Relaxed structures from a DFT study of interstitial O at the 1/2⟨111⟩ edge dislocation in W (Im-3m)

They can include metastable forms and reference structures, such as a clean host or a free molecule. Learned potentials proposed many of the starting structures, and made any amorphous part.

The defect in the dipole's cell (OW609), relaxed in PBEsol with the first 428 atoms held:
610
Lattice="39.8148 0 0 0.4843 31.2347 -2.5757 0 0 7.7272" pbc="T T T"
W 19.298 15.622 -1.289
W 0.711 15.689 -1.291
W 3.355 15.82 -1.294
W 16.659 15.759 -1.286
W 6.01 15.929 -1.294
W 14.012 15.882 -1.284
W 8.679 15.984 -1.291
W 11.351 15.967 -1.287
W 0.592 20.234 -1.29
W 3.272 20.339 -1.292
W 16.762 20.297 -1.286
W 5.967 20.417 -1.292
W 11.377 20.444 -1.288
W 14.076 20.389 -1.286
W 8.672 20.455 -1.29
W 0.388 24.712 -1.285
W 3.152 24.807 -1.289
W 16.925 24.777 -1.291
W 5.909 24.88 -1.291
W 8.663 24.918 -1.29
W 11.415 24.911 -1.289
W 14.168 24.861 -1.289
W 40.011 29.091 -1.287
W 3.028 29.21 -1.289
W 17.08 29.177 -1.29
W 5.849 29.31 -1.29
W 14.257 29.289 -1.29
W 8.653 29.368 -1.291
W 11.45 29.361 -1.29
W 5.374 9.097 -0.057
W 7.901 9.272 -0.063
W 0.574 0.068 -0.001
W 17.627 0.074 -0.002
W 3.426 0.197 -0.001
W 14.772 0.211 -0.003
W 6.273 0.311 -0.003
W 11.928 0.324 0
W 9.102 0.365 -0.002
W 26.237 4.12 -0.001
W 29.012 4.095 0
W 31.789 4.123 0.001
W 23.455 4.192 0
W 34.573 4.195 0
W 20.657 4.295 0.002
W 37.372 4.295 -0.003
W 0.37 4.408 -0.006
W 17.84 4.415 0.005
W 3.21 4.536 -0.01
W 14.991 4.553 0.006
W 6.105 4.687 -0.01
W 12.079 4.715 -0.001
W 9.093 4.819 0
W 23.569 8.638 -0.002
W 26.292 8.576 -0.002
W 29.019 8.553 -0.001
W 31.748 8.574 0.001
W 34.474 8.634 0.002
W 20.855 8.729 0.001
W 37.193 8.722 -0.002
W 18.154 8.838 0.008
W 39.901 8.827 -0.008
W 2.76 8.949 -0.023
W 15.489 8.968 0.026
W 10.375 9.293 0.041
W 31.713 13.048 0.002
W 23.664 13.137 -0.005
W 26.338 13.055 -0.004
W 34.39 13.124 0.003
W 37.052 13.234 0.002
W 21.007 13.252 -0.003
W 18.364 13.384 -0.001
W 39.701 13.363 0
W 2.523 13.502 -0.004
W 15.731 13.528 0.002
W 5.157 13.643 -0.005
W 7.801 13.742 -0.004
W 13.098 13.666 0.002
W 10.452 13.753 0
W 18.472 17.949 0.001
W 39.592 17.923 -0.003
W 2.43 18.047 -0.005
W 5.097 18.148 -0.005
W 15.82 18.071 0.002
W 7.779 18.21 -0.003
W 10.468 18.217 0
W 13.151 18.166 0.002
W 2.308 22.552 -0.002
W 5.031 22.632 -0.004
W 15.933 22.578 -0.001
W 7.758 22.681 -0.003
W 10.486 22.687 -0.001
W 13.212 22.651 0
W 2.158 26.983 0
W 16.072 27.02 -0.002
W 4.952 27.076 -0.002
W 7.733 27.134 -0.003
W 10.508 27.145 -0.002
W 13.285 27.104 -0.001
W 38.972 31.217 -0.001
W 12.895 9.13 0.063
W 7.845 6.914 1.249
W 22.458 2.027 1.288
W 36.509 2.071 1.286
W 19.623 2.152 1.289
W 39.346 2.193 1.285
W 2.385 2.325 1.284
W 16.77 2.29 1.288
W 13.895 2.44 1.286
W 5.261 2.468 1.286
W 8.141 2.579 1.282
W 11.014 2.568 1.288
W 28.098 6.325 1.287
W 30.85 6.332 1.288
W 22.591 6.436 1.289
W 25.346 6.362 1.287
W 33.605 6.383 1.288
W 19.829 6.534 1.292
W 36.365 6.465 1.286
W 17.058 6.646 1.3
W 39.13 6.564 1.281
W 2.091 6.674 1.271
W 4.908 6.789 1.259
W 14.248 6.765 1.31
W 11.331 6.902 1.325
W 25.418 10.831 1.284
W 28.12 10.79 1.286
W 30.826 10.796 1.288
W 33.528 10.847 1.29
W 22.728 10.913 1.284
W 36.219 10.936 1.29
W 20.054 11.022 1.287
W 38.894 11.047 1.287
W 17.401 11.149 1.293
W 1.731 11.175 1.279
W 4.355 11.326 1.27
W 14.775 11.3 1.302
W 6.958 11.479 1.267
W 9.565 11.543 1.288
W 12.173 11.461 1.306
W 36.124 15.464 1.291
W 20.178 15.576 1.285
W 38.766 15.598 1.287
W 1.592 15.734 1.284
W 17.539 15.714 1.289
W 14.896 15.844 1.292
W 4.239 15.86 1.281
W 12.24 15.945 1.29
W 6.899 15.955 1.283
W 9.57 15.986 1.287
W 1.483 20.271 1.284
W 17.653 20.261 1.288
W 4.169 20.369 1.283
W 6.868 20.435 1.285
W 12.278 20.431 1.289
W 14.973 20.361 1.29
W 9.574 20.457 1.287
W 1.309 24.746 1.289
W 17.845 24.745 1.283
W 4.072 24.835 1.286
W 15.086 24.836 1.286
W 6.828 24.898 1.285
W 9.58 24.921 1.286
W 12.332 24.899 1.287
W 1.141 29.131 1.288
W 18.025 29.135 1.285
W 3.97 29.246 1.286
W 6.786 29.336 1.285
W 12.383 29.343 1.285
W 15.196 29.255 1.286
W 9.586 29.374 1.285
W 3.644 8.994 2.544
W 6.228 9.16 2.504
W 8.746 9.3 2.54
W 18.579 0.028 2.575
W 1.525 0.112 2.575
W 4.377 0.238 2.574
W 15.724 0.166 2.573
W 7.218 0.338 2.571
W 12.874 0.291 2.574
W 10.042 0.362 2.574
W 27.163 4.106 2.575
W 29.937 4.099 2.576
W 32.716 4.143 2.576
W 24.384 4.164 2.575
W 35.505 4.226 2.575
W 21.591 4.258 2.577
W 38.308 4.331 2.572
W 1.313 4.449 2.568
W 18.781 4.373 2.579
W 15.946 4.505 2.583
W 4.167 4.583 2.566
W 7.089 4.737 2.574
W 13.058 4.661 2.581
W 10.076 4.81 2.566
W 24.476 8.614 2.573
W 27.2 8.563 2.574
W 29.928 8.555 2.576
W 32.656 8.59 2.577
W 21.758 8.696 2.575
W 35.381 8.661 2.577
W 19.052 8.8 2.581
W 38.098 8.755 2.572
W 0.982 8.865 2.564
W 16.375 8.921 2.593
W 13.754 9.07 2.625
W 11.222 9.255 2.642
W 27.232 13.038 2.573
W 24.554 13.105 2.571
W 32.607 13.068 2.578
W 21.891 13.211 2.572
W 35.28 13.158 2.579
W 19.244 13.339 2.574
W 37.936 13.276 2.577
W 0.766 13.408 2.574
W 16.608 13.479 2.577
W 3.401 13.55 2.571
W 13.976 13.623 2.578
W 6.037 13.683 2.571
W 11.336 13.732 2.577
W 8.685 13.758 2.573
W 19.353 17.905 2.576
W 0.66 17.966 2.572
W 16.705 18.033 2.577
W 3.317 18.084 2.57
W 14.043 18.138 2.578
W 5.99 18.174 2.571
W 8.675 18.219 2.573
W 11.364 18.205 2.576
W 0.498 22.487 2.577
W 16.838 22.548 2.574
W 3.215 22.581 2.572
W 14.12 22.63 2.576
W 5.939 22.653 2.572
W 8.667 22.688 2.573
W 11.395 22.68 2.575
W 40.102 26.911 2.577
W 3.09 27.016 2.574
W 17.005 26.986 2.572
W 5.88 27.1 2.573
W 8.658 27.144 2.573
W 11.433 27.137 2.574
W 14.212 27.08 2.574
W 20.015 31.216 2.575
W 3.022 6.712 3.841
W 5.87 6.835 3.829
W 5.223 11.382 3.842
W 7.826 11.514 3.846
W 34.625 1.996 3.863
W 20.57 2.109 3.864
W 37.454 2.111 3.861
W 0.48 2.236 3.86
W 17.724 2.243 3.864
W 3.342 2.372 3.86
W 14.856 2.39 3.862
W 6.223 2.512 3.862
W 11.973 2.532 3.86
W 9.099 2.584 3.859
W 26.263 6.345 3.862
W 29.015 6.322 3.863
W 31.768 6.345 3.864
W 23.51 6.408 3.863
W 34.524 6.407 3.863
W 20.75 6.499 3.866
W 37.286 6.497 3.86
W 0.238 6.599 3.854
W 17.984 6.607 3.872
W 15.193 6.724 3.884
W 8.96 6.919 3.85
W 12.319 6.864 3.899
W 26.318 10.813 3.861
W 29.022 10.786 3.862
W 31.728 10.808 3.864
W 23.624 10.882 3.859
W 34.427 10.874 3.866
W 20.943 10.983 3.861
W 37.113 10.971 3.865
W 18.283 11.105 3.866
W 39.78 11.088 3.86
W 2.609 11.222 3.852
W 15.648 11.246 3.874
W 13.041 11.413 3.883
W 10.437 11.53 3.874
W 21.058 15.53 3.86
W 37.005 15.508 3.865
W 39.646 15.643 3.862
W 18.419 15.668 3.863
W 2.473 15.778 3.858
W 15.778 15.802 3.867
W 5.124 15.897 3.857
W 13.127 15.916 3.867
W 7.788 15.974 3.86
W 10.46 15.981 3.864
W 18.542 20.222 3.863
W 39.518 20.195 3.863
W 2.377 20.306 3.859
W 15.868 20.331 3.865
W 5.068 20.395 3.859
W 7.77 20.447 3.861
W 13.178 20.412 3.865
W 10.476 20.453 3.863
W 2.231 24.778 3.863
W 16.005 24.808 3.861
W 4.99 24.859 3.861
W 7.746 24.911 3.861
W 10.498 24.919 3.862
W 13.25 24.882 3.862
W 39.063 29.049 3.864
W 18.971 29.092 3.86
W 2.086 29.171 3.863
W 16.137 29.217 3.861
W 4.91 29.28 3.861
W 13.319 29.319 3.861
W 7.72 29.356 3.861
W 10.518 29.371 3.861
W 16.676 0.12 5.149
W 5.325 0.277 5.149
W 13.822 0.253 5.149
W 8.161 0.356 5.148
W 36.438 4.259 5.149
W 39.246 4.369 5.146
W 2.259 4.491 5.142
W 5.133 4.634 5.141
W 11.078 4.768 5.137
W 25.384 8.593 5.149
W 39.001 8.79 5.146
W 1.873 8.905 5.135
W 4.513 9.043 5.108
W 7.064 9.223 5.073
W 25.445 13.078 5.147
W 22.777 13.173 5.147
W 20.125 13.295 5.148
W 1.645 13.455 5.149
W 4.278 13.598 5.146
W 6.918 13.717 5.147
W 38.711 17.879 5.149
W 1.544 18.008 5.147
W 4.206 18.118 5.146
W 6.884 18.195 5.147
W 17.742 22.515 5.148
W 4.122 22.608 5.147
W 6.848 22.669 5.148
W 17.939 26.949 5.147
W 6.806 27.119 5.148
W 9.583 27.148 5.149
W 15.141 27.052 5.149
W 39.438 0.025 5.15
W 2.475 0.155 5.151
W 10.984 0.347 5.151
W 25.311 4.14 5.151
W 28.088 4.098 5.151
W 30.863 4.108 5.152
W 22.524 4.224 5.152
W 33.644 4.167 5.151
W 19.72 4.334 5.154
W 16.896 4.459 5.158
W 14.028 4.606 5.156
W 8.095 4.783 5.159
W 28.11 8.556 5.15
W 30.838 8.562 5.152
W 33.565 8.611 5.153
W 22.663 8.666 5.15
W 36.287 8.69 5.151
W 19.952 8.763 5.154
W 17.263 8.878 5.163
W 14.616 9.017 5.187
W 12.057 9.2 5.225
W 9.556 9.3 5.156
W 30.817 13.033 5.152
W 33.499 13.094 5.154
W 36.167 13.195 5.154
W 38.819 13.319 5.152
W 17.486 13.431 5.151
W 14.854 13.577 5.154
W 12.218 13.703 5.154
W 9.568 13.762 5.15
W 17.589 17.992 5.153
W 14.932 18.106 5.154
W 9.572 18.221 5.15
W 12.259 18.189 5.153
W 1.403 22.52 5.151
W 15.027 22.606 5.151
W 9.577 22.69 5.15
W 12.304 22.668 5.151
W 1.223 26.947 5.152
W 4.022 27.047 5.15
W 12.358 27.123 5.15
W 38.021 31.173 5.15
W 35.567 2.032 6.438
W 21.515 2.067 6.44
W 18.675 2.197 6.44
W 38.399 2.151 6.436
W 1.431 2.28 6.436
W 15.814 2.339 6.439
W 4.301 2.42 6.437
W 12.933 2.49 6.436
W 7.182 2.55 6.436
W 10.057 2.582 6.439
W 27.181 6.332 6.438
W 29.933 6.325 6.439
W 24.428 6.383 6.439
W 32.686 6.362 6.44
W 35.444 6.435 6.438
W 21.671 6.467 6.441
W 38.208 6.53 6.435
W 1.163 6.636 6.426
W 18.907 6.569 6.446
W 3.961 6.749 6.413
W 6.849 6.882 6.393
W 27.219 10.799 6.437
W 29.924 10.788 6.439
W 32.629 10.825 6.441
W 21.835 10.947 6.436
W 24.52 10.855 6.435
W 35.324 10.903 6.442
W 38.005 11.008 6.439
W 0.849 11.131 6.433
W 19.167 11.063 6.44
W 16.523 11.196 6.447
W 3.483 11.273 6.424
W 6.089 11.435 6.417
W 8.694 11.537 6.429
W 21.938 15.485 6.435
W 37.886 15.553 6.44
W 16.128 6.685 6.456
W 13.293 6.811 6.466
W 10.273 6.922 6.451
W 13.906 11.357 6.457
W 11.304 11.501 6.455
W 27.29 19.733 -1.303
W 29.906 19.688 -1.271
W 32.511 19.804 -1.269
W 24.685 19.883 -1.304
W 22.069 20.046 -1.295
W 35.116 19.969 -1.278
W 37.749 20.11 -1.285
W 19.427 20.18 -1.289
W 25.275 24.43 -1.319
W 34.655 24.493 -1.264
W 22.45 24.558 -1.302
W 37.441 24.605 -1.278
W 19.684 24.675 -1.295
W 28.544 28.665 -1.288
W 31.431 28.702 -1.287
W 25.657 28.758 -1.284
W 34.305 28.83 -1.288
W 22.776 28.909 -1.288
W 19.918 29.049 -1.291
W 37.169 28.966 -1.286
W 28.16 24.249 -1.234
W 31.842 24.339 -1.233
W 26.524 22.031 -0.054
W 29.025 13.02 -0.001
W 26.375 17.532 -0.002
W 29.027 17.475 -0.001
W 31.68 17.521 0.005
W 34.319 17.644 0.003
W 23.739 17.664 -0.005
W 21.109 17.811 -0.001
W 36.952 17.787 0
W 29.029 21.944 0.004
W 23.968 22.225 -0.03
W 34.088 22.194 0.035
W 36.729 22.336 0.012
W 21.326 22.365 -0.011
W 39.413 22.45 0.003
W 18.641 22.479 -0.004
W 27.506 26.474 0.011
W 30.53 26.453 -0.026
W 24.551 26.641 -0.005
W 33.486 26.62 0.011
W 21.69 26.788 -0.008
W 36.346 26.754 0.008
W 18.874 26.911 -0.005
W 39.167 26.874 0.003
W 27.609 30.898 0
W 30.436 30.887 -0.001
W 24.771 30.993 0.001
W 33.275 30.969 0
W 21.919 31.125 0.001
W 36.123 31.09 -0.002
W 31.533 22.019 0.067
W 25.276 1.925 1.287
W 28.077 1.873 1.289
W 30.875 1.888 1.288
W 33.685 1.964 1.288
W 25.468 15.324 1.282
W 28.136 15.257 1.286
W 30.808 15.267 1.289
W 33.474 15.345 1.292
W 22.817 15.44 1.283
W 28.154 19.703 1.278
W 30.769 19.728 1.303
W 25.547 19.82 1.27
W 33.375 19.857 1.304
W 22.943 19.995 1.278
W 35.991 20.018 1.296
W 20.31 20.137 1.285
W 38.633 20.152 1.289
W 29.636 24.336 1.264
W 26.225 24.375 1.255
W 32.763 24.405 1.317
W 23.382 24.52 1.265
W 35.591 24.53 1.305
W 20.603 24.637 1.28
W 38.362 24.643 1.296
W 26.612 28.717 1.292
W 29.498 28.656 1.287
W 32.38 28.736 1.283
W 23.733 28.857 1.288
W 35.263 28.878 1.289
W 20.866 29.004 1.285
W 38.118 29.009 1.289
W 27.37 21.972 2.525
W 24.833 22.171 2.534
W 28.509 26.461 2.536
W 29.921 13.022 2.576
W 27.259 17.502 2.572
W 29.913 17.479 2.576
W 24.616 17.615 2.572
W 32.561 17.557 2.578
W 35.197 17.691 2.579
W 21.987 17.764 2.574
W 37.831 17.832 2.575
W 29.851 21.942 2.612
W 32.375 22.079 2.631
W 34.961 22.245 2.599
W 22.214 22.322 2.56
W 19.54 22.443 2.57
W 37.619 22.375 2.585
W 31.526 26.507 2.565
W 25.519 26.584 2.569
W 22.637 26.745 2.566
W 34.446 26.668 2.582
W 37.29 26.796 2.582
W 19.81 26.872 2.57
W 28.554 30.881 2.575
W 31.381 30.909 2.572
W 25.72 30.952 2.578
W 34.221 31.008 2.574
W 22.87 31.08 2.577
W 37.073 31.133 2.574
W 26.414 19.766 3.841
W 27.139 24.276 3.785
W 24.307 24.477 3.841
W 26.212 1.9 3.864
W 29.01 1.87 3.865
W 31.809 1.907 3.863
W 23.399 1.99 3.864
W 26.356 15.294 3.859
W 29.027 15.253 3.862
W 31.699 15.286 3.866
W 23.7 15.398 3.858
W 34.358 15.381 3.868
W 29.03 19.678 3.855
W 31.639 19.762 3.883
W 23.816 19.944 3.851
W 34.243 19.916 3.877
W 21.192 20.093 3.859
W 36.868 20.066 3.868
W 30.921 24.284 3.85
W 33.741 24.449 3.884
W 21.525 24.599 3.852
W 36.519 24.569 3.88
W 18.763 24.71 3.859
W 39.285 24.678 3.868
W 27.579 28.669 3.864
W 30.464 28.678 3.864
W 24.695 28.807 3.864
W 33.342 28.78 3.863
W 36.216 28.922 3.865
W 21.82 28.958 3.862
O 28.999 24.583 4.668
W 28.128 13.025 5.15
W 28.143 17.48 5.149
W 25.496 17.572 5.148
W 22.863 17.714 5.148
W 28.206 21.86 5.133
W 25.696 22.11 5.101
W 23.099 22.275 5.129
W 20.436 22.404 5.144
W 26.48 26.541 5.15
W 23.587 26.695 5.144
W 20.75 26.831 5.146
W 35.172 31.048 5.149
W 30.798 17.494 5.154
W 33.44 17.599 5.154
W 36.074 17.739 5.153
W 20.231 17.858 5.151
W 30.698 21.94 5.203
W 33.225 22.147 5.195
W 35.842 22.291 5.17
W 38.514 22.413 5.157
W 29.596 26.482 5.175
W 32.517 26.56 5.153
W 35.4 26.714 5.162
W 38.23 26.836 5.156
W 26.667 30.92 5.151
W 29.495 30.879 5.151
W 32.325 30.935 5.15
W 23.822 31.035 5.152
W 20.966 31.171 5.152
W 27.145 1.882 6.44
W 29.943 1.876 6.439
W 32.747 1.935 6.44
W 24.339 1.957 6.439
W 27.245 15.272 6.436
W 29.918 15.255 6.44
W 32.587 15.312 6.443
W 24.582 15.358 6.434
W 35.242 15.422 6.443

The defect in the perfect supercell (OW216), relaxed in PBEsol with the first 30 atoms held:
217
Lattice="21.8559 0 0 10.9279 20.0759 3.8636 0 0 7.7272" pbc="T T T"
W 13.66 0 0
W 12.749 2.231 1.288
W 12.749 6.692 1.288
W 11.839 0 2.576
W 11.839 13.384 2.576
W 14.571 13.384 2.576
W 13.66 11.153 3.864
W 19.124 15.615 3.864
W 30.052 15.615 3.864
W 12.749 0 5.152
W 12.749 4.461 5.152
W 12.749 8.923 5.152
W 10.017 13.384 5.152
W 12.749 13.384 5.152
W 15.481 13.384 5.152
W 20.945 17.845 5.152
W 23.677 17.845 5.152
W 26.409 17.845 5.152
W 11.839 11.153 6.439
W 17.303 15.615 6.439
W 28.231 15.615 6.439
W 10.928 13.384 7.727
W 13.66 13.384 7.727
W 21.856 17.845 7.727
W 24.588 17.845 7.727
W 12.749 11.153 9.015
W 18.213 15.615 9.015
W 29.141 15.615 9.015
W 22.767 17.845 10.303
W 25.499 17.845 10.303
W 10.93 -0.001 0.001
W 16.39 -0.002 -0.001
W 1.815 2.182 1.304
W 4.578 2.196 1.303
W 7.294 2.226 1.291
W 10.021 2.229 1.289
W 15.477 2.228 1.287
W 18.208 2.228 1.287
W 20.935 2.222 1.284
W 4.564 6.688 1.298
W 7.296 6.696 1.293
W 10.025 6.693 1.29
W 15.477 6.692 1.288
W 23.664 6.71 1.328
W 22.75 4.443 2.544
W 14.569 -0.001 2.575
W 3.663 4.443 2.606
W 6.388 4.46 2.577
W 9.115 4.461 2.578
W 11.841 4.46 2.576
W 14.568 4.46 2.575
W 17.295 4.46 2.572
W 20.022 4.461 2.575
W 6.383 8.931 2.574
W 9.112 8.925 2.577
W 11.841 8.924 2.576
W 14.568 8.925 2.575
W 17.295 8.926 2.573
W 20.024 8.931 2.572
W 22.76 8.935 2.574
W 25.506 8.937 2.573
W 9.108 13.386 2.576
W 24.599 6.708 3.824
W 2.739 2.187 3.852
W 5.476 2.22 3.868
W 8.203 2.228 3.865
W 10.931 2.229 3.865
W 13.659 2.229 3.863
W 16.387 2.229 3.862
W 19.117 2.226 3.861
W 21.835 2.201 3.853
W 5.479 6.698 3.866
W 8.209 6.694 3.865
W 10.931 6.692 3.863
W 13.66 6.692 3.864
W 16.383 6.693 3.861
W 19.111 6.696 3.854
W 21.84 6.69 3.852
W 8.201 11.159 3.863
W 10.931 11.155 3.864
W 16.387 11.156 3.862
W 19.115 11.163 3.858
W 21.853 11.163 3.861
W 24.588 11.166 3.86
W 27.325 11.169 3.856
W 10.928 15.61 3.864
W 13.66 15.61 3.864
W 16.392 15.612 3.864
W 21.855 15.618 3.864
W 24.588 15.618 3.864
W 27.32 15.616 3.863
W 10.923 20.062 3.864
W 13.663 20.058 3.863
W 16.398 20.066 3.865
W 19.129 20.071 3.866
W 30.047 20.071 3.863
W 23.615 4.344 5.045
W 4.599 4.447 5.14
W 15.476 4.458 5.148
W 18.202 4.46 5.148
W 20.927 4.461 5.149
W 7.3 8.933 5.15
W 15.476 8.927 5.149
W 18.2 8.929 5.148
W 23.684 8.937 5.145
W 20.917 8.954 5.134
W 26.435 8.958 5.138
W 26.411 13.391 5.149
W 10.02 -0.002 5.152
W 15.479 -0.002 5.151
W 7.299 4.458 5.154
W 10.024 4.46 5.152
W 10.025 8.926 5.152
W 7.288 13.389 5.151
W 18.211 13.387 5.151
W 20.944 13.389 5.151
W 23.677 13.391 5.15
W 10.013 17.838 5.151
W 12.748 17.833 5.152
W 15.483 17.837 5.152
W 18.216 17.842 5.152
W 29.138 17.842 5.151
W 3.649 2.211 6.436
W 6.386 2.219 6.445
W 9.113 2.228 6.442
W 11.84 2.23 6.44
W 14.569 2.23 6.439
W 17.296 2.227 6.437
W 20.024 2.219 6.434
W 22.761 2.212 6.445
W 6.422 6.706 6.441
W 9.125 6.692 6.441
W 11.841 6.693 6.44
W 14.567 6.692 6.438
W 17.283 6.692 6.437
W 19.984 6.707 6.436
W 22.617 6.826 6.404
W 6.38 11.162 6.437
W 9.11 11.157 6.44
W 14.569 11.156 6.439
W 17.297 11.158 6.438
W 20.028 11.163 6.438
W 22.765 11.165 6.437
W 25.5 11.164 6.439
W 9.106 15.614 6.44
W 11.837 15.611 6.439
W 14.571 15.611 6.44
W 20.034 15.616 6.439
W 22.766 15.618 6.439
W 25.498 15.617 6.439
W 11.831 20.055 6.441
W 14.578 20.054 6.439
W 17.312 20.065 6.442
W 20.039 20.074 6.441
W 28.226 20.074 6.438
W 30.954 20.065 6.438
O 24.113 5.587 6.473
W 3.775 6.811 6.46
W 21.809 4.444 7.739
W 5.482 4.462 7.728
W 8.207 4.46 7.73
W 10.933 4.458 7.73
W 13.66 4.461 7.726
W 16.386 4.46 7.725
W 19.112 4.456 7.723
W 5.487 8.948 7.738
W 8.208 8.928 7.728
W 10.932 8.926 7.729
W 13.659 8.922 7.727
W 16.382 8.926 7.725
W 19.106 8.934 7.726
W 24.583 8.937 7.729
W 21.829 8.961 7.737
W 8.197 13.387 7.727
W 16.39 13.386 7.727
W 19.12 13.39 7.726
W 21.854 13.391 7.726
W 24.588 13.391 7.726
W 27.32 13.389 7.726
W 10.926 17.838 7.728
W 13.66 17.834 7.728
W 16.395 17.838 7.729
W 19.126 17.842 7.728
W 27.318 17.844 7.727
W 30.049 17.842 7.727
W 2.806 4.322 7.843
W 18.2 6.694 9.012
W 20.931 6.696 9.01
W 7.291 11.161 9.017
W 10.021 11.157 9.015
W 15.478 11.156 9.014
W 18.206 11.16 9.014
W 20.937 11.169 9.02
W 23.675 11.164 9.014
W 26.412 11.162 9.014
W 10.017 15.612 9.015
W 12.749 15.61 9.016
W 15.482 15.611 9.015
W 20.945 15.617 9.015
W 23.677 15.618 9.015
W 26.41 15.618 9.014
W 12.748 20.059 9.017
W 15.487 20.062 9.016
W 18.219 20.071 9.017
W 29.136 20.072 9.013
W 31.867 20.067 9.015
W 17.3 13.387 10.302
W 20.032 13.389 10.302
W 22.767 13.392 10.302
W 25.497 13.391 10.301
W 28.232 13.389 10.302
W 11.837 17.837 10.304
W 14.572 17.837 10.304
W 17.305 17.84 10.303
W 20.036 17.844 10.303
W 28.229 17.844 10.302
W 30.961 17.84 10.303
